Relaxed surfaces of Pt5Ga3 (Pmma)

Miller indices refer to the conventional cell with roughly a = 16.1 Å, b = 3.9 Å, c = 3.8 Å. A slab's termination, or an adsorbate's site, needn't be the most stable one. Unless it was free, the lattice is the bulk crystal's, which may come from another functional.

A (211) slab (24 Ga and 40 Pt atoms), relaxed in r2SCAN:
64
Lattice="5.5232 0 0 0.0438 16.8398 0 0 0 24.3516" pbc="T T F"
Ga 5.218 6.231 7.382
Pt 2.176 6.064 7.474
Ga 1.155 3.775 7.56
Ga 4.109 12.343 7.668
Pt 4.079 4.108 7.793
Pt 1.288 12.558 7.864
Pt 5.424 10.253 8.201
Pt 2.646 1.861 8.288
Pt 2.718 10.266 8.272
Pt 5.395 1.771 8.38
Ga 1.326 8.214 8.41
Pt 4.015 7.82 8.798
Ga 4.031 16.524 8.788
Pt 1.364 16.265 8.983
Pt 3.143 14.156 9.145
Ga 0.113 14.183 9.248
Ga 2.541 5.555 9.842
Pt 5.09 5.493 10.115
Ga 1.319 11.395 10.113
Ga 4.118 3.094 10.22
Pt 4.076 11.669 10.331
Pt 1.404 3.372 10.357
Pt 0.084 9.106 10.706
Pt 0.025 0.863 10.92
Pt 2.798 0.99 10.878
Pt 2.804 9.254 10.889
Pt 4.085 15.335 11.512
Ga 1.458 15.612 11.508
Pt 1.506 6.907 11.634
Pt 0.396 13.257 11.629
Ga 4.105 7.212 11.699
Ga 2.901 13.165 11.904
Ga 5.449 4.58 12.447
Pt 2.432 4.489 12.722
Ga 4.245 10.534 12.653
Pt 1.322 10.839 12.718
Ga 1.369 2.134 12.844
Pt 4.266 2.411 12.839
Pt 2.758 0.043 13.431
Pt 0.023 8.491 13.462
Pt 5.553 16.755 13.473
Pt 2.743 8.64 13.646
Pt 4.275 6.077 14.021
Pt 1.424 14.373 13.995
Ga 4.232 14.651 14.132
Ga 1.509 6.35 14.239
Pt 3.261 12.252 14.237
Ga 0.286 12.19 14.51
Ga 2.714 3.562 15.103
Pt 5.208 3.589 15.207
Pt 1.464 1.48 15.369
Ga 4.32 1.221 15.564
Pt 4.335 9.925 15.554
Ga 1.501 9.532 15.942
Pt 2.956 15.974 15.972
Pt 0.109 7.48 16.08
Pt 0.181 15.884 16.064
Pt 2.927 7.492 16.15
Pt 1.539 5.188 16.488
Pt 4.272 13.637 16.559
Ga 4.242 5.402 16.684
Ga 1.672 13.971 16.791
Pt 0.651 11.681 16.878
Ga 3.132 11.514 16.97

A (411) slab (30 Ga and 50 Pt atoms), relaxed in r2SCAN:
80
Lattice="5.5232 0 0 0.0875 19.3672 0 0 0 23.9826" pbc="T T F"
Ga 4.068 3.702 7.331
Ga 4.316 13.402 7.309
Ga 2.635 16.052 7.27
Ga 1.205 18.609 7.403
Pt 2.725 1.536 7.519
Pt 5.527 1.588 7.48
Pt 1.47 4.004 7.538
Ga 2.598 6.268 7.472
Ga 1.362 9.017 7.484
Pt 0.109 11.232 7.46
Pt 2.868 11.257 7.492
Pt 1.493 13.673 7.511
Pt 5.536 16.141 7.522
Pt 3.806 18.252 7.514
Pt 3.852 8.522 7.579
Pt 5.119 6.015 7.758
Pt 3.337 14.7 9.409
Ga 1.461 11.908 9.542
Ga 0.333 14.604 9.548
Ga 1.352 2.241 9.62
Pt 1.503 7.164 9.616
Pt 5.515 9.543 9.64
Pt 5.584 19.256 9.652
Pt 2.729 0.044 9.775
Pt 4.259 2.48 9.8
Ga 5.425 4.698 9.843
Ga 4.145 7.318 9.83
Pt 2.741 9.748 9.827
Pt 4.256 12.079 9.819
Pt 1.527 16.805 9.789
Ga 4.221 17.075 9.792
Pt 2.412 4.562 10.15
Pt 0.582 13.196 11.559
Ga 3.078 13.081 11.764
Ga 4.099 0.672 11.864
Pt 4.31 5.676 11.857
Ga 4.193 10.369 11.88
Pt 1.329 0.953 11.971
Pt 2.783 8.109 11.991
Pt 5.545 8.109 11.991
Pt 4.238 15.264 12.012
Pt 2.827 17.792 11.991
Pt 5.589 17.792 11.991
Ga 1.374 5.848 12.103
Pt 1.257 10.542 12.126
Ga 1.468 15.545 12.119
Ga 2.489 3.136 12.218
Pt 4.985 3.021 12.424
Pt 3.155 11.655 13.833
Ga 0.142 11.519 14.14
Pt 1.311 4.138 14.164
Pt 2.826 6.469 14.156
Ga 1.422 8.899 14.152
Pt 1.308 13.737 14.183
Pt 2.838 16.173 14.208
Ga 1.433 18.51 14.191
Pt 4.127 18.779 14.194
Pt 0.052 6.674 14.343
Pt 5.594 16.329 14.331
Ga 5.234 1.613 14.435
Ga 4.106 4.309 14.441
Pt 4.064 9.053 14.366
Ga 4.215 13.976 14.363
Pt 2.23 1.517 14.573
Pt 0.448 10.203 16.225
Pt 1.715 7.695 16.403
Pt 4.096 12.213 16.445
Pt 0.031 0.076 16.461
Pt 4.074 2.544 16.472
Pt 2.699 4.96 16.491
Pt 5.458 4.986 16.523
Ga 4.205 7.2 16.499
Ga 2.969 9.949 16.511
Pt 5.564 14.629 16.502
Pt 2.842 14.681 16.463
Pt 1.849 17.332 16.468
Ga 4.449 16.975 16.579
Ga 2.932 0.165 16.713
Ga 1.251 2.815 16.673
Ga 1.499 12.515 16.652

A (011) slab (24 Ga and 40 Pt atoms), relaxed in r2SCAN:
64
Lattice="5.5232 0 0 0 15.9083 0 0 0 25.2798" pbc="T T F"
Ga 1.307 9.752 7.273
Ga 1.307 14.11 7.273
Pt 4.101 10.012 7.368
Pt 4.101 13.85 7.368
Pt 0.384 11.931 8.179
Ga 2.871 11.931 8.196
Pt 5.482 0.007 8.5
Pt 5.482 7.947 8.5
Pt 2.678 8.02 8.466
Pt 2.678 15.843 8.466
Ga 2.522 3.977 8.895
Pt 5.028 3.977 9.08
Ga 4.042 1.75 9.617
Ga 4.042 6.205 9.617
Pt 1.383 2.026 9.801
Pt 1.383 5.929 9.801
Ga 4.104 9.706 9.88
Ga 4.104 14.156 9.88
Pt 1.274 10.005 10.067
Pt 1.274 13.858 10.067
Pt 3.14 11.931 10.743
Ga 0.085 11.931 11.055
Pt 2.737 0.06 11.265
Pt 5.466 0.075 11.271
Pt 2.737 7.894 11.265
Pt 5.466 7.879 11.271
Ga 5.259 3.977 11.512
Pt 2.268 3.977 11.705
Ga 1.317 1.789 12.627
Pt 4.135 2.086 12.643
Pt 4.135 5.868 12.643
Ga 1.317 6.165 12.627
Pt 4.084 10.04 12.637
Pt 4.084 13.822 12.637
Ga 1.379 9.743 12.653
Ga 1.379 14.119 12.653
Pt 0.428 11.931 13.575
Ga 2.96 11.931 13.768
Pt 2.753 8.029 14.009
Pt 5.482 8.014 14.015
Pt 2.753 15.833 14.009
Pt 5.482 15.848 14.015
Ga 2.611 3.977 14.225
Pt 5.079 3.977 14.536
Pt 1.422 2.051 15.213
Pt 1.422 5.904 15.213
Ga 4.115 1.752 15.399
Ga 4.115 6.202 15.399
Pt 1.313 9.98 15.479
Pt 1.313 13.883 15.479
Ga 4.177 9.704 15.662
Ga 4.177 14.159 15.662
Pt 3.191 11.931 16.2
Ga 0.174 11.931 16.384
Pt 0.018 0.065 16.814
Pt 0.018 7.889 16.814
Pt 2.737 7.961 16.78
Pt 2.737 15.901 16.78
Pt 2.312 3.977 17.1
Ga 5.348 3.977 17.084
Pt 4.118 2.058 17.912
Pt 4.118 5.896 17.912
Ga 1.389 1.798 18.006
Ga 1.389 6.156 18.006

A (111) slab (24 Ga and 40 Pt atoms), relaxed in r2SCAN with the first 26 atoms held:
64
Lattice="5.5232 0 0 -2.7397 16.1462 0 0 0 24.8028" pbc="T T F"
Ga 2.6 3.891 10.669
Pt -0.423 3.847 10.924
Pt -1.454 13.85 10.919
Ga 1.399 14.141 10.877
Pt 0 7.837 11.191
Pt 2.762 7.837 11.191
Ga 4.125 1.532 11.505
Pt 1.454 1.824 11.464
Pt 0.423 11.827 11.458
Ga 2.923 11.783 11.713
Pt 1.454 5.569 12.114
Ga 4.125 5.83 12.251
Pt 0 15.674 12.552
Pt 2.762 15.674 12.552
Ga -1.385 9.372 12.852
Pt 1.285 9.633 12.989
Ga -0.184 3.419 13.39
Pt 2.317 3.374 13.645
Pt 1.285 13.377 13.639
Ga -1.385 13.669 13.598
Pt -0.022 7.365 13.912
Pt 2.74 7.365 13.912
Ga 1.341 1.06 14.226
Pt 4.194 1.352 14.185
Pt 3.163 11.355 14.179
Ga 0.14 11.311 14.434
Pt 5.475 0.275 7.21
Pt 2.755 0.349 7.251
Ga -1.418 10.28 7.551
Pt 1.342 10.543 7.71
Ga -1.387 14.511 8.022
Ga -0.261 4.326 8.163
Pt 2.258 4.283 8.297
Pt 1.322 14.236 8.313
Ga 1.298 1.99 8.496
Pt 2.745 8.31 8.472
Pt -0.047 8.375 8.459
Pt 4.152 2.236 8.777
Pt 3.162 12.31 8.761
Ga 0.106 12.239 8.965
Ga 1.313 6.38 9.3
Pt 4.158 6.102 9.43
Pt 0.004 0.056 9.873
Pt -0.013 16.104 9.869
Ga 1.398 9.825 10.143
Pt -1.439 10.111 10.326
Pt 4.18 5.103 14.772
Ga 1.35 5.389 14.962
Pt 2.752 15.17 15.347
Pt 0.022 15.16 15.382
Pt -1.401 9.13 15.678
Ga 1.42 8.847 15.814
Ga 2.624 2.985 16.16
Pt -0.406 2.951 16.329
Pt -1.417 12.966 16.262
Ga 1.448 13.239 16.356
Pt -0.004 6.909 16.632
Pt 2.793 6.866 16.644
Pt 1.426 0.942 16.731
Ga 4.119 0.679 16.771
Pt 0.496 10.977 16.815
Ga 2.998 10.896 16.961
Pt 1.413 4.693 17.401
Ga 4.153 4.952 17.561
